Relaxed structures: Fm-3m Fe3Al(100) on Pm-3m TmIn3(100)

5 cells of Fe3Al(100) on 4 of TmIn3(100), with [031] along [010]; the film is strained by +0.1% and +0.1% in the plane and −0.1% along its normal. The learned potential PET-MAD placed the film on the substrate, for up to three pairs of terminations. DFT then relaxed up to 6 Å on each side of the interface, with the rest of the substrate held and the rest of the film rigid, and the same atoms of each slab alone.

The interface (20 Al, 60 Fe, 36 In and 12 Tm atoms), relaxed in r2SCAN+rVV10:
128
Lattice="9.1086 0 0 0 9.1086 0 0 0 38.4" pbc="T T F"
In 2.273 2.277 7.366
In 6.828 2.277 7.366
In 2.273 6.831 7.366
In 6.828 6.831 7.366
Tm 4.549 0 7.509
Tm 9.104 0 7.509
Tm 4.549 4.555 7.509
Tm 9.104 4.555 7.509
In 2.272 0 9.746
In 6.826 0 9.746
In 4.55 2.279 9.744
In 9.104 2.279 9.744
In 2.272 4.554 9.746
In 6.826 4.554 9.746
In 4.55 6.833 9.744
In 9.104 6.833 9.744
Tm 0 0 12.082
Tm 4.554 0 12.082
In 2.277 2.277 12.082
In 6.831 2.277 12.082
Tm 0 4.554 12.082
Tm 4.554 4.554 12.082
In 2.277 6.831 12.082
In 6.831 6.831 12.082
In 2.257 0.059 14.336
In 4.601 2.294 14.328
In 9.054 2.254 14.338
In 2.294 4.501 14.327
In 6.819 4.604 14.327
In 4.505 6.814 14.325
In 0.056 6.853 14.335
In 6.856 9.054 14.335
In 2.248 2.279 16.509
In 6.826 2.263 16.492
In 2.274 6.849 16.485
In 6.853 6.83 16.487
Tm 4.557 0 16.552
Tm 0.004 4.548 16.564
Tm 4.556 4.557 16.712
Tm 0.002 0.007 16.817
In 3.895 2.102 18.943
In 2.119 5.224 18.946
In 6.605 0.683 19.024
In 7.037 3.866 18.961
In 8.426 6.612 19.02
In 5.241 7.011 18.951
In 2.523 8.408 19.018
In 0.719 2.516 19.107
Fe 4.558 0.01 20.831
Fe 0.02 4.619 20.831
Fe 1.858 0.965 20.969
Fe 8.068 1.78 20.968
Fe 5.522 2.82 20.958
Fe 2.873 3.606 20.96
Fe 6.287 5.505 20.951
Fe 3.61 6.282 20.954
Fe 1.028 7.3 20.953
Fe 7.318 8.098 20.954
Fe 0.884 2.758 22.443
Fe 6.357 0.857 22.493
Al 3.729 1.799 22.505
Al 7.334 3.711 22.477
Al 1.824 5.41 22.496
Fe 8.25 6.356 22.486
Al 5.423 7.309 22.49
Fe 2.773 8.228 22.494
Al 0.016 9.105 22.467
Fe 4.574 4.555 22.571
Fe 1.832 0.944 23.902
Fe 8.188 1.823 23.901
Fe 5.532 2.727 23.928
Fe 2.735 3.604 23.925
Fe 0.022 4.548 23.943
Fe 6.402 5.498 23.933
Fe 3.631 6.383 23.937
Fe 0.951 7.29 23.911
Fe 7.308 8.169 23.913
Fe 4.567 9.099 23.959
Fe 0.019 0.001 25.373
Al 6.401 0.893 25.388
Fe 3.669 1.82 25.384
Al 0.91 2.726 25.39
Fe 7.312 3.651 25.386
Al 4.571 4.548 25.372
Fe 1.836 5.456 25.384
Al 8.235 6.38 25.388
Fe 5.478 7.287 25.389
Al 2.738 8.215 25.389
Fe 4.573 -0.001 26.859
Fe 1.84 0.91 26.859
Fe 8.216 1.821 26.859
Fe 5.484 2.732 26.859
Fe 2.751 3.643 26.859
Fe 0.018 4.554 26.859
Fe 6.394 5.465 26.859
Fe 3.662 6.375 26.859
Fe 0.929 7.286 26.859
Fe 7.305 8.197 26.859
Al 0.018 -0.001 28.296
Fe 6.394 0.91 28.296
Al 3.662 1.821 28.296
Fe 0.929 2.732 28.296
Al 7.305 3.643 28.296
Fe 4.573 4.554 28.296
Al 1.84 5.465 28.296
Fe 8.216 6.375 28.296
Al 5.484 7.286 28.296
Fe 2.751 8.197 28.296
Fe 4.573 -0.001 29.733
Fe 1.84 0.91 29.733
Fe 8.216 1.821 29.733
Fe 5.484 2.732 29.733
Fe 2.751 3.643 29.733
Fe 0.018 4.554 29.733
Fe 6.394 5.465 29.733
Fe 3.662 6.375 29.733
Fe 0.929 7.286 29.733
Fe 7.305 8.197 29.733
Fe 0.018 -0.001 31.17
Al 6.394 0.91 31.17
Fe 3.662 1.821 31.17
Al 0.929 2.732 31.17
Fe 7.305 3.643 31.17
Al 4.573 4.554 31.17
Fe 1.84 5.465 31.17
Al 8.216 6.375 31.17
Fe 5.484 7.286 31.17
Al 2.751 8.197 31.17

The strained slab of Fm-3m Fe3Al(100) alone (20 Al and 60 Fe atoms), relaxed in r2SCAN+rVV10:
80
Lattice="9.1086 0 0 0 9.1086 0 0 0 24" pbc="T T F"
Fe 4.548 0.003 6.904
Fe 1.845 0.904 6.905
Fe 8.191 1.825 6.904
Fe 5.489 2.726 6.905
Fe 2.726 3.646 6.904
Fe 0.024 4.547 6.905
Fe 6.37 5.468 6.904
Fe 3.667 6.369 6.905
Fe 0.905 7.29 6.904
Fe 7.31 8.191 6.905
Al 0.011 0.007 8.413
Fe 6.386 0.912 8.403
Al 3.655 1.829 8.413
Fe 0.92 2.734 8.403
Al 7.298 3.651 8.413
Fe 4.564 4.555 8.403
Al 1.833 5.472 8.413
Fe 8.207 6.377 8.403
Al 5.477 7.294 8.413
Fe 2.742 8.199 8.403
Fe 4.563 0.003 9.832
Fe 1.833 0.913 9.832
Fe 8.207 1.824 9.832
Fe 5.476 2.735 9.832
Fe 2.741 3.646 9.832
Fe 0.011 4.556 9.832
Fe 6.385 5.468 9.832
Fe 3.654 6.378 9.832
Fe 0.92 7.289 9.832
Fe 7.298 8.2 9.832
Fe 0.01 0.002 11.273
Al 6.386 0.912 11.271
Fe 3.653 1.823 11.273
Al 0.92 2.734 11.271
Fe 7.297 3.645 11.273
Al 4.564 4.555 11.271
Fe 1.831 5.467 11.273
Al 8.207 6.377 11.271
Fe 5.475 7.288 11.273
Al 2.742 8.199 11.271
Fe 4.564 0.001 12.718
Fe 1.831 0.912 12.718
Fe 8.207 1.823 12.718
Fe 5.475 2.734 12.718
Fe 2.742 3.645 12.718
Fe 0.01 4.556 12.718
Fe 6.386 5.466 12.718
Fe 3.653 6.377 12.718
Fe 0.92 7.288 12.718
Fe 7.296 8.199 12.718
Al 0.01 0.001 14.155
Fe 6.386 0.912 14.155
Al 3.653 1.823 14.155
Fe 0.92 2.734 14.155
Al 7.296 3.645 14.155
Fe 4.564 4.556 14.155
Al 1.831 5.466 14.155
Fe 8.207 6.377 14.155
Al 5.475 7.288 14.155
Fe 2.742 8.199 14.155
Fe 4.564 0.001 15.592
Fe 1.831 0.912 15.592
Fe 8.207 1.823 15.592
Fe 5.475 2.734 15.592
Fe 2.742 3.645 15.592
Fe 0.01 4.556 15.592
Fe 6.386 5.466 15.592
Fe 3.653 6.377 15.592
Fe 0.92 7.288 15.592
Fe 7.296 8.199 15.592
Fe 0.01 0.001 17.029
Al 6.386 0.912 17.029
Fe 3.653 1.823 17.029
Al 0.92 2.734 17.029
Fe 7.296 3.645 17.029
Al 4.564 4.556 17.029
Fe 1.831 5.466 17.029
Al 8.207 6.377 17.029
Fe 5.475 7.288 17.029
Al 2.742 8.199 17.029

The interface (20 Al, 60 Fe, 36 In and 12 Tm atoms), relaxed in r2SCAN+rVV10:
128
Lattice="9.1086 0 0 0 9.1086 0 0 0 38.4" pbc="T T F"
In 0.006 2.274 7.119
In 4.56 2.274 7.119
In 2.28 4.551 7.118
In 6.834 4.551 7.118
In 0.006 6.828 7.119
In 4.56 6.828 7.119
In 2.28 9.106 7.118
In 6.834 9.106 7.118
In 2.277 2.278 9.466
In 6.832 2.278 9.466
In 2.277 6.832 9.466
In 6.832 6.832 9.466
Tm 0 4.553 9.606
Tm 4.555 4.553 9.606
Tm 0 9.107 9.606
Tm 4.555 9.107 9.606
In 2.277 0 11.871
In 6.831 0 11.871
In 0 2.277 11.871
In 4.554 2.277 11.871
In 2.277 4.554 11.871
In 6.831 4.554 11.871
In 0 6.831 11.871
In 4.554 6.831 11.871
Tm 0.006 0.045 14.118
Tm 9.098 4.51 14.121
Tm 4.564 4.599 14.12
In 2.27 6.826 14.145
Tm 4.546 9.065 14.119
In 2.283 2.282 14.153
In 6.817 2.271 14.15
In 6.844 6.84 14.154
In 4.558 2.27 16.234
In 0.008 6.841 16.233
In 2.271 4.555 16.433
In 2.282 0.005 16.51
In 6.827 0 16.463
In 9.075 2.282 16.509
In 6.836 4.561 16.51
In 4.575 6.831 16.504
Tm 4.617 0.531 18.724
Tm 4.471 4.073 18.658
Tm 0.082 5.066 18.687
Tm 9.047 8.598 18.701
In 1.69 2.121 19.073
In 2.918 6.97 19.101
In 6.19 6.693 19.246
In 7.527 2.429 19.276
Fe 6.744 4.523 20.916
Fe 2.26 9.078 20.893
Fe 3.367 2.813 21.014
Fe 1.234 6.286 21.028
Fe 8.012 7.315 21.041
Fe 8.783 0.822 21.096
Fe 5.715 1.761 21.067
Fe 0.538 3.703 21.071
Fe 4.122 5.358 21.085
Fe 4.915 8.25 21.09
Fe 7.725 2.719 22.536
Al 6.854 9.074 22.508
Fe 4.063 0.878 22.605
Al 1.468 1.809 22.553
Al 5.062 3.628 22.638
Fe 2.305 4.533 22.633
Al 8.596 5.405 22.567
Fe 5.976 6.364 22.55
Al 3.124 7.254 22.558
Fe 0.518 8.195 22.614
Fe 8.666 0.924 23.978
Fe 5.953 1.77 24.006
Fe 3.21 2.713 24.043
Fe 0.461 3.597 23.996
Fe 6.85 4.534 24.027
Fe 4.125 5.48 24.009
Fe 1.354 6.34 24.025
Fe 7.759 7.268 24.003
Fe 5.023 8.151 23.981
Fe 2.294 9.087 24.046
Al 4.128 0.88 25.467
Fe 1.381 1.799 25.471
Al 7.751 2.712 25.471
Fe 5.033 3.62 25.46
Al 2.292 4.533 25.466
Fe 8.66 5.436 25.463
Al 5.945 6.355 25.47
Fe 3.196 7.264 25.468
Al 0.457 8.183 25.464
Fe 6.85 9.08 25.461
Fe 8.668 0.886 26.939
Fe 5.936 1.797 26.939
Fe 3.203 2.708 26.939
Fe 0.47 3.619 26.939
Fe 6.846 4.53 26.939
Fe 4.114 5.441 26.939
Fe 1.381 6.352 26.939
Fe 7.757 7.263 26.939
Fe 5.025 8.173 26.939
Fe 2.292 9.084 26.939
Fe 4.114 0.886 28.377
Al 1.381 1.797 28.377
Fe 7.757 2.708 28.377
Al 5.025 3.619 28.377
Fe 2.292 4.53 28.377
Al 8.668 5.441 28.377
Fe 5.936 6.352 28.377
Al 3.203 7.263 28.377
Fe 0.47 8.173 28.377
Al 6.846 9.084 28.377
Fe 8.668 0.886 29.813
Fe 5.936 1.797 29.813
Fe 3.203 2.708 29.813
Fe 0.47 3.619 29.813
Fe 6.846 4.53 29.813
Fe 4.114 5.441 29.813
Fe 1.381 6.352 29.813
Fe 7.757 7.263 29.813
Fe 5.025 8.173 29.813
Fe 2.292 9.084 29.813
Al 4.114 0.886 31.25
Fe 1.381 1.797 31.25
Al 7.757 2.708 31.25
Fe 5.025 3.619 31.25
Al 2.292 4.53 31.25
Fe 8.668 5.441 31.25
Al 5.936 6.352 31.25
Fe 3.203 7.263 31.25
Al 0.47 8.173 31.25
Fe 6.846 9.084 31.25

The interface (20 Al, 60 Fe, 36 In and 12 Tm atoms), relaxed in r2SCAN+rVV10:
128
Lattice="9.1086 0 0 0 9.1086 0 0 0 38.4" pbc="T T F"
In 0.006 2.274 7.066
In 4.56 2.274 7.066
In 2.28 4.551 7.065
In 6.834 4.551 7.065
In 0.006 6.828 7.066
In 4.56 6.828 7.066
In 2.28 9.106 7.065
In 6.834 9.106 7.065
In 2.277 2.278 9.414
In 6.832 2.278 9.414
In 2.277 6.832 9.414
In 6.832 6.832 9.414
Tm 0 4.553 9.553
Tm 4.555 4.553 9.553
Tm 0 9.107 9.553
Tm 4.555 9.107 9.553
In 2.277 0 11.818
In 6.831 0 11.818
In 0 2.277 11.818
In 4.554 2.277 11.818
In 2.277 4.554 11.818
In 6.831 4.554 11.818
In 0 6.831 11.818
In 4.554 6.831 11.818
Tm 9.1 0.043 14.101
In 2.287 2.285 14.125
In 6.814 2.281 14.123
Tm 0.007 4.531 14.1
Tm 4.544 4.584 14.099
In 2.265 6.829 14.129
In 6.846 6.833 14.12
Tm 4.56 9.071 14.103
In 4.547 2.267 16.286
In 9.102 6.857 16.285
In 2.276 0.002 16.452
In 6.827 0.009 16.528
In 0.003 2.291 16.471
In 2.272 4.564 16.532
In 6.83 4.555 16.457
In 4.558 6.826 16.473
Tm 4.511 0.466 18.757
Tm 4.627 4.012 18.77
Tm 9.019 5.128 18.774
Tm 0.033 8.674 18.751
In 1.772 2.265 19.035
In 2.761 6.875 19.025
In 7.48 2.38 19.113
In 6.159 6.756 19.128
Al 2.268 0.023 21.051
Al 5.807 1.86 21.172
Fe 6.823 4.577 21.184
Al 7.837 7.301 21.172
Fe 8.671 0.964 21.311
Fe 3.201 2.783 21.288
Al 0.453 3.603 21.256
Al 4.084 5.553 21.251
Fe 1.334 6.377 21.287
Fe 4.973 8.193 21.314
Fe 6.822 0.026 22.608
Fe 4.056 0.904 22.604
Fe 7.69 2.735 22.633
Fe 5.01 3.7 22.607
Fe 8.634 5.46 22.606
Fe 5.954 6.423 22.632
Fe 0.48 8.255 22.604
Fe 1.397 1.823 22.672
Fe 2.268 4.581 22.671
Fe 3.14 7.334 22.672
Fe 2.268 0.025 24.119
Al 8.637 0.933 24.091
Fe 5.892 1.844 24.083
Al 3.212 2.76 24.09
Fe 0.433 3.661 24.097
Al 6.822 4.58 24.081
Fe 4.103 5.499 24.097
Al 1.323 6.4 24.09
Fe 7.752 7.316 24.082
Al 5.008 8.227 24.091
Fe 6.822 0.026 25.565
Fe 4.091 0.934 25.571
Fe 1.361 1.853 25.566
Fe 7.723 2.756 25.564
Fe 5.008 3.672 25.564
Fe 2.268 4.58 25.555
Fe 8.636 5.488 25.564
Fe 5.922 6.404 25.564
Fe 3.175 7.307 25.565
Fe 0.444 8.226 25.571
Al 2.268 0.026 27.04
Fe 8.644 0.937 27.04
Al 5.911 1.848 27.04
Fe 3.179 2.758 27.04
Al 0.446 3.669 27.04
Fe 6.822 4.58 27.04
Al 4.09 5.491 27.04
Fe 1.357 6.402 27.04
Al 7.733 7.313 27.04
Fe 5 8.224 27.04
Fe 6.822 0.026 28.477
Fe 4.09 0.937 28.477
Fe 1.357 1.848 28.477
Fe 7.733 2.758 28.477
Fe 5 3.669 28.477
Fe 2.268 4.58 28.477
Fe 8.644 5.491 28.477
Fe 5.911 6.402 28.477
Fe 3.179 7.313 28.477
Fe 0.446 8.224 28.477
Fe 2.268 0.026 29.914
Al 8.644 0.937 29.914
Fe 5.911 1.848 29.914
Al 3.179 2.758 29.914
Fe 0.446 3.669 29.914
Al 6.822 4.58 29.914
Fe 4.09 5.491 29.914
Al 1.357 6.402 29.914
Fe 7.733 7.313 29.914
Al 5 8.224 29.914
Fe 6.822 0.026 31.351
Fe 4.09 0.937 31.351
Fe 1.357 1.848 31.351
Fe 7.733 2.758 31.351
Fe 5 3.669 31.351
Fe 2.268 4.58 31.351
Fe 8.644 5.491 31.351
Fe 5.911 6.402 31.351
Fe 3.179 7.313 31.351
Fe 0.446 8.224 31.351

The strained slab of Fm-3m Fe3Al(100) alone (20 Al and 60 Fe atoms), relaxed in r2SCAN+rVV10:
80
Lattice="9.1086 0 0 0 9.1086 0 0 0 24" pbc="T T F"
Al 2.27 0.026 6.991
Al 5.913 1.848 6.991
Al 0.448 3.669 6.991
Al 4.091 5.491 6.991
Al 7.735 7.313 6.991
Fe 8.645 0.937 7.072
Fe 3.18 2.759 7.072
Fe 6.824 4.58 7.072
Fe 1.359 6.402 7.072
Fe 5.002 8.224 7.072
Fe 6.824 0.026 8.37
Fe 4.091 0.937 8.371
Fe 1.359 1.848 8.37
Fe 7.735 2.758 8.371
Fe 5.002 3.669 8.37
Fe 2.27 4.58 8.371
Fe 8.646 5.491 8.37
Fe 5.913 6.402 8.371
Fe 3.181 7.313 8.37
Fe 0.448 8.224 8.371
Fe 2.27 0.026 9.829
Al 8.646 0.937 9.818
Fe 5.913 1.848 9.829
Al 3.181 2.759 9.818
Fe 0.448 3.669 9.829
Al 6.824 4.58 9.818
Fe 4.091 5.491 9.829
Al 1.359 6.402 9.818
Fe 7.735 7.313 9.829
Al 5.002 8.224 9.818
Fe 6.824 0.026 11.268
Fe 4.091 0.937 11.268
Fe 1.359 1.848 11.268
Fe 7.735 2.758 11.268
Fe 5.002 3.669 11.268
Fe 2.27 4.58 11.268
Fe 8.646 5.491 11.268
Fe 5.913 6.402 11.268
Fe 3.181 7.313 11.268
Fe 0.448 8.224 11.268
Al 2.27 0.026 12.718
Fe 8.646 0.937 12.718
Al 5.913 1.847 12.718
Fe 3.181 2.758 12.718
Al 0.448 3.669 12.718
Fe 6.824 4.58 12.718
Al 4.091 5.491 12.718
Fe 1.359 6.402 12.718
Al 7.735 7.313 12.718
Fe 5.002 8.223 12.718
Fe 6.824 0.026 14.155
Fe 4.091 0.937 14.155
Fe 1.359 1.847 14.155
Fe 7.735 2.758 14.155
Fe 5.002 3.669 14.155
Fe 2.27 4.58 14.155
Fe 8.646 5.491 14.155
Fe 5.913 6.402 14.155
Fe 3.181 7.313 14.155
Fe 0.448 8.223 14.155
Fe 2.27 0.026 15.592
Al 8.646 0.937 15.592
Fe 5.913 1.847 15.592
Al 3.181 2.758 15.592
Fe 0.448 3.669 15.592
Al 6.824 4.58 15.592
Fe 4.091 5.491 15.592
Al 1.359 6.402 15.592
Fe 7.735 7.313 15.592
Al 5.002 8.223 15.592
Fe 6.824 0.026 17.029
Fe 4.091 0.937 17.029
Fe 1.359 1.847 17.029
Fe 7.735 2.758 17.029
Fe 5.002 3.669 17.029
Fe 2.27 4.58 17.029
Fe 8.646 5.491 17.029
Fe 5.913 6.402 17.029
Fe 3.181 7.313 17.029
Fe 0.448 8.223 17.029
